Relaxed structures from a DFT study of CH2CH2OH adsorbed on Ni(111)

They can include metastable forms and reference structures, such as a clean host or a free molecule. Learned potentials proposed many of the starting structures, and made any amorphous part.

A slab (C2H5Ni64O, net moment 39.4 μB), relaxed in rev-vdW-DF2 with the first 32 atoms held:
72
Lattice="9.8909 0 0 -4.9455 8.5658 0 0 0 22.5" pbc="T T F"
Ni 0 0 6
Ni 2.473 0 6
Ni 4.946 0 6
Ni 7.418 0 6
Ni -1.236 2.141 6
Ni 1.236 2.141 6
Ni 3.709 2.141 6
Ni 6.182 2.141 6
Ni -2.473 4.283 6
Ni 0 4.283 6
Ni 2.473 4.283 6
Ni 4.946 4.283 6
Ni -3.709 6.424 6
Ni -1.236 6.424 6
Ni 1.236 6.424 6
Ni 3.709 6.424 6
Ni 0 1.428 8.019
Ni 2.473 1.428 8.019
Ni 4.946 1.428 8.019
Ni 7.418 1.428 8.019
Ni -1.236 3.569 8.019
Ni 1.236 3.569 8.019
Ni 3.709 3.569 8.019
Ni 6.182 3.569 8.019
Ni -2.473 5.71 8.019
Ni 0 5.71 8.019
Ni 2.473 5.71 8.019
Ni 4.946 5.71 8.019
Ni -3.709 7.852 8.019
Ni -1.236 7.852 8.019
Ni 1.236 7.852 8.019
Ni 3.709 7.852 8.019
Ni 1.24 0.713 10.025
Ni 3.717 0.71 10.022
Ni 6.185 0.711 10.021
Ni 8.653 0.711 10.022
Ni 0.002 2.855 10.025
Ni 2.476 2.855 10.027
Ni 4.95 2.86 10.03
Ni 7.421 2.861 10.027
Ni 1.237 4.993 10.031
Ni -2.477 7.131 10.042
Ni -0.001 7.128 10.023
Ni 2.476 7.13 10.022
Ni 4.955 7.132 10.042
Ni -1.252 4.981 10.052
Ni 3.729 4.983 10.055
Ni 6.186 5 10.068
Ni -0.011 0.027 12.009
Ni 2.488 0.025 12.012
Ni -1.225 2.136 12.014
Ni 1.237 2.148 12.028
Ni 3.701 2.132 12.01
Ni 6.195 2.09 11.991
Ni -0.005 4.278 12.028
Ni 2.467 4.28 12.029
Ni -1.214 6.423 12.008
Ni 1.237 6.42 12.029
Ni 3.686 6.434 12.011
Ni 0.003 8.555 12.023
Ni 2.476 8.553 12.024
Ni 4.946 4.28 12.105
Ni 7.392 4.263 12.127
Ni -3.701 6.484 12.101
C 6.274 4.079 13.818
H 5.143 3.939 13.901
O -3.715 6.516 14.206
H 6.656 3.137 14.255
H 5.217 6.608 14.382
C 6.636 5.241 14.733
H -2.165 5.345 14.831
H 6.2 5.117 15.741

A slab (C2H5Ni64O, net moment 39.3 μB), relaxed in rev-vdW-DF2 with the first 32 atoms held:
72
Lattice="9.8909 0 0 -4.9455 8.5658 0 0 0 22.5" pbc="T T F"
Ni 0 0 6
Ni 2.473 0 6
Ni 4.946 0 6
Ni 7.418 0 6
Ni -1.236 2.141 6
Ni 1.236 2.141 6
Ni 3.709 2.141 6
Ni 6.182 2.141 6
Ni -2.473 4.283 6
Ni 0 4.283 6
Ni 2.473 4.283 6
Ni 4.946 4.283 6
Ni -3.709 6.424 6
Ni -1.236 6.424 6
Ni 1.236 6.424 6
Ni 3.709 6.424 6
Ni 0 1.428 8.019
Ni 2.473 1.428 8.019
Ni 4.946 1.428 8.019
Ni 7.418 1.428 8.019
Ni -1.236 3.569 8.019
Ni 1.236 3.569 8.019
Ni 3.709 3.569 8.019
Ni 6.182 3.569 8.019
Ni -2.473 5.71 8.019
Ni 0 5.71 8.019
Ni 2.473 5.71 8.019
Ni 4.946 5.71 8.019
Ni -3.709 7.852 8.019
Ni -1.236 7.852 8.019
Ni 1.236 7.852 8.019
Ni 3.709 7.852 8.019
Ni 3.7 0.703 10.043
Ni 6.182 0.712 10.03
Ni 8.662 0.712 10.024
Ni 0.015 2.845 10.049
Ni 2.466 2.845 10.049
Ni 4.944 2.849 10.029
Ni 7.422 2.855 10.024
Ni -1.236 4.996 10.024
Ni 1.24 4.993 10.026
Ni 3.715 4.991 10.027
Ni 6.188 4.997 10.029
Ni 0.003 7.136 10.024
Ni 2.477 7.136 10.03
Ni 4.952 7.136 10.02
Ni -2.47 7.15 10.042
Ni 1.253 0.714 10.067
Ni 3.731 2.142 12.011
Ni 6.188 2.142 12.028
Ni 8.636 2.141 12.012
Ni -2.471 4.279 12.028
Ni -0.006 4.299 12.013
Ni 2.483 4.301 12.015
Ni 4.95 4.282 12.028
Ni -1.23 6.414 12.016
Ni 1.242 6.424 12.027
Ni 3.712 6.421 12.027
Ni 6.182 6.415 12.015
Ni 4.93 8.55 12.002
Ni 0.015 8.561 12.017
Ni 2.474 8.563 12.028
Ni 1.232 2.153 12.123
Ni -2.455 8.541 12.186
C 2.498 0.005 14.151
O 1.279 2.094 14.187
H 0.375 0.228 14.544
H 3.453 0.446 14.482
H 0.486 2.559 14.52
H -2.474 7.521 14.486
C 1.332 0.744 14.751
H 1.449 0.863 15.845

A slab (C2H5Ni64O, net moment 39.3 μB), relaxed in rev-vdW-DF2 with the first 32 atoms held:
72
Lattice="9.8909 0 0 -4.9455 8.5658 0 0 0 22.5" pbc="T T F"
Ni 0 0 6
Ni 2.473 0 6
Ni 4.946 0 6
Ni 7.418 0 6
Ni -1.236 2.141 6
Ni 1.236 2.141 6
Ni 3.709 2.141 6
Ni 6.182 2.141 6
Ni -2.473 4.283 6
Ni 0 4.283 6
Ni 2.473 4.283 6
Ni 4.946 4.283 6
Ni -3.709 6.424 6
Ni -1.236 6.424 6
Ni 1.236 6.424 6
Ni 3.709 6.424 6
Ni 0 1.428 8.019
Ni 2.473 1.428 8.019
Ni 4.946 1.428 8.019
Ni 7.418 1.428 8.019
Ni -1.236 3.569 8.019
Ni 1.236 3.569 8.019
Ni 3.709 3.569 8.019
Ni 6.182 3.569 8.019
Ni -2.473 5.71 8.019
Ni 0 5.71 8.019
Ni 2.473 5.71 8.019
Ni 4.946 5.71 8.019
Ni -3.709 7.852 8.019
Ni -1.236 7.852 8.019
Ni 1.236 7.852 8.019
Ni 3.709 7.852 8.019
Ni 1.24 0.711 10.024
Ni 3.716 0.71 10.024
Ni 6.188 0.715 10.028
Ni 8.655 0.713 10.024
Ni 0.004 2.853 10.024
Ni 2.478 2.854 10.03
Ni 4.952 2.856 10.023
Ni 7.421 2.868 10.042
Ni -1.245 4.986 10.041
Ni 1.237 4.995 10.03
Ni 3.719 4.994 10.028
Ni -2.479 7.129 10.044
Ni 0.001 7.134 10.024
Ni 2.479 7.137 10.026
Ni 6.199 4.998 10.071
Ni 4.961 7.127 10.051
Ni -0.003 0.018 12.012
Ni 2.483 0.019 12.01
Ni 4.95 -0.001 12.027
Ni -1.229 2.132 12.016
Ni 1.244 2.141 12.027
Ni 3.712 2.138 12.026
Ni 6.183 2.132 12.014
Ni 0.015 4.279 12.018
Ni 2.474 4.279 12.027
Ni 4.936 4.269 12.013
Ni -1.211 6.426 12
Ni 1.242 6.426 12.027
Ni 3.692 6.424 12.018
Ni 2.475 8.563 12.027
Ni -3.713 6.435 12.124
Ni -2.45 4.26 12.189
C -2.46 4.282 14.154
O -3.672 6.375 14.187
H 6.576 3.669 14.486
H -1.534 3.786 14.487
H -1.602 6.237 14.546
H -3.678 7.297 14.512
C -2.524 5.661 14.752
H -2.687 5.62 15.846

A slab (C2H5Ni64O, net moment 39.3 μB), relaxed in rev-vdW-DF2 with the first 32 atoms held:
72
Lattice="9.8909 0 0 -4.9455 8.5658 0 0 0 22.5" pbc="T T F"
Ni 0 0 6
Ni 2.473 0 6
Ni 4.946 0 6
Ni 7.418 0 6
Ni -1.236 2.141 6
Ni 1.236 2.141 6
Ni 3.709 2.141 6
Ni 6.182 2.141 6
Ni -2.473 4.283 6
Ni 0 4.283 6
Ni 2.473 4.283 6
Ni 4.946 4.283 6
Ni -3.709 6.424 6
Ni -1.236 6.424 6
Ni 1.236 6.424 6
Ni 3.709 6.424 6
Ni 0 1.428 8.019
Ni 2.473 1.428 8.019
Ni 4.946 1.428 8.019
Ni 7.418 1.428 8.019
Ni -1.236 3.569 8.019
Ni 1.236 3.569 8.019
Ni 3.709 3.569 8.019
Ni 6.182 3.569 8.019
Ni -2.473 5.71 8.019
Ni 0 5.71 8.019
Ni 2.473 5.71 8.019
Ni 4.946 5.71 8.019
Ni -3.709 7.852 8.019
Ni -1.236 7.852 8.019
Ni 1.236 7.852 8.019
Ni 3.709 7.852 8.019
Ni 1.237 0.709 10.026
Ni 3.717 0.711 10.029
Ni 6.198 0.703 10.042
Ni 8.646 0.704 10.041
Ni 0.004 2.849 10.03
Ni 2.478 2.853 10.026
Ni 4.949 2.851 10.026
Ni 7.422 2.852 10.025
Ni -1.231 4.994 10.03
Ni 1.243 4.998 10.026
Ni 6.185 4.993 10.025
Ni -2.468 7.139 10.024
Ni 0.007 7.138 10.022
Ni 4.94 7.13 10.044
Ni 3.712 5.009 10.054
Ni 2.487 7.145 10.07
Ni 0.016 0.01 12.004
Ni -1.228 2.149 12.015
Ni 1.243 2.138 12.028
Ni 3.709 2.138 12.026
Ni 6.181 2.146 12.015
Ni -2.465 4.282 12.027
Ni 0.002 4.28 12.029
Ni 2.465 4.263 12.016
Ni 4.962 4.265 12.018
Ni -3.681 6.42 12.009
Ni -1.234 6.422 12.026
Ni 1.22 6.416 12.005
Ni -2.468 8.564 12.029
Ni -0.005 8.565 12.017
Ni 3.722 6.405 12.129
Ni 7.412 0.024 12.184
C 7.455 0.066 14.148
O 3.743 6.468 14.206
H 4.593 6.906 14.416
H 6.51 0.524 14.486
H 8.275 0.735 14.463
H 1.756 6.646 14.615
C 2.653 7.264 14.774
H 2.845 7.331 15.861

A slab (C2H5Ni64O, net moment 39 μB), relaxed in rev-vdW-DF2 with the first 32 atoms held:
72
Lattice="9.8909 0 0 -4.9455 8.5658 0 0 0 22.5" pbc="T T F"
Ni 0 0 6
Ni 2.473 0 6
Ni 4.946 0 6
Ni 7.418 0 6
Ni -1.236 2.141 6
Ni 1.236 2.141 6
Ni 3.709 2.141 6
Ni 6.182 2.141 6
Ni -2.473 4.283 6
Ni 0 4.283 6
Ni 2.473 4.283 6
Ni 4.946 4.283 6
Ni -3.709 6.424 6
Ni -1.236 6.424 6
Ni 1.236 6.424 6
Ni 3.709 6.424 6
Ni 0 1.428 8.019
Ni 2.473 1.428 8.019
Ni 4.946 1.428 8.019
Ni 7.418 1.428 8.019
Ni -1.236 3.569 8.019
Ni 1.236 3.569 8.019
Ni 3.709 3.569 8.019
Ni 6.182 3.569 8.019
Ni -2.473 5.71 8.019
Ni 0 5.71 8.019
Ni 2.473 5.71 8.019
Ni 4.946 5.71 8.019
Ni -3.709 7.852 8.019
Ni -1.236 7.852 8.019
Ni 1.236 7.852 8.019
Ni 3.709 7.852 8.019
Ni 1.242 0.715 10.049
Ni 3.709 0.715 10.043
Ni 6.186 0.715 10.022
Ni 8.658 0.714 10.023
Ni 0.016 2.846 10.046
Ni 4.935 2.845 10.046
Ni 7.42 2.856 10.024
Ni -1.237 4.995 10.023
Ni 1.237 4.993 10.021
Ni 3.717 4.993 10.018
Ni 6.185 4.994 10.028
Ni 0.001 7.134 10.024
Ni 2.476 7.135 10.03
Ni 4.951 7.134 10.024
Ni 2.471 2.844 10.055
Ni -2.47 7.154 10.051
Ni 6.193 2.139 12.018
Ni 8.64 2.138 12.015
Ni -2.472 4.281 12.025
Ni -0.003 4.299 12.012
Ni 2.482 4.319 11.997
Ni 4.949 4.285 12.024
Ni -1.228 6.412 12.022
Ni 1.243 6.419 12.03
Ni 3.713 6.418 12.029
Ni 6.181 6.414 12.026
Ni 0.043 8.541 12.002
Ni 4.917 8.537 12.004
Ni 2.476 8.56 12.027
Ni 1.224 2.146 12.126
Ni 3.718 2.145 12.102
Ni -2.465 8.549 12.097
C 2.645 1.354 13.682
H 0.574 2.248 13.834
H 2.656 0.253 13.951
H 3.625 1.73 14.076
H 2.187 3.897 14.373
C 1.531 2.063 14.466
O 1.925 3.261 15.078
H 1.146 1.403 15.261
